VGa12 (Im-3)

VGa12 was modelled from VAl12 (Im-3; itself a constructed crystal) by replacing Al by Ga.

Method
The geometry is from PBEsol (VASP, 500 eV cutoff) under symmetry constraints. Values from the machine-learned potential PET-OMat-S and r2SCAN (GPAW) follow a separate relaxation.

Computing times, on virtual CPUs of a shared Intel Xeon server
Method | k-points | One run
PBEsol (VASP) | 6×6×6 | not given
r2SCAN (GPAW) | 6×6×6 | 9.6 min on 8 CPUs
TM (VASP) | 6×6×6 | not given
PET-OMat-S | n/a | under 1 s on 1 CPU
PBEsol+DMFT (w2dynamics) | 6×6×6 | not given
One run is the wall time to compute the 13-atom cell from scratch, at fixed geometry with those k-points, plus any analysis of its bands, orbitals and charges, which differs between methods. DMFT's k-points and times are for primitive cells, which can have fewer atoms, and one run covers its bands and all the iterations of its loop.

The density of states is a broadened average over interpolated bands, and can be 20% or more from the value at the Fermi level itself. The spins were started parallel, and another order may lie lower.

Structure
The crystal is cubic, Im-3 (No. 204), with a = 7.539 Å. Its sites are Ga 24g (0, 0.308, 0.188); V 2a (0, 0, 0).

Properties
Property | PBEsol | PET-OMat-S | r2SCAN
Formation energy (eV/atom) | −0.064 | −0.029 | n/a
Spin moment per atom (μB) | 0.04 | n/a | 0.12
Volume per atom (Å³) | 16.48 | 17.54 | n/a
Bulk modulus (GPa) | n/a | 57 | n/a
Density of states within 0.4 eV of E_F (states/eV per atom) | 0.47 | n/a | 0.36

It has no band gap in PBEsol, and the states at the Fermi level are mainly V d and Ga p. Dynamical mean-field theory (PBEsol+DMFT in w2dynamics; U = 4.9 eV and J = 0.64 eV on V d) describes the paramagnet at 600 K. Such results depend on U and J. The paramagnet is a Fermi liquid. It has a mass enhancement of 1.3 and no large unscreened d moment.

Stability
At 0 K, PET-OMat-S finds no imaginary vibration at the zone centre.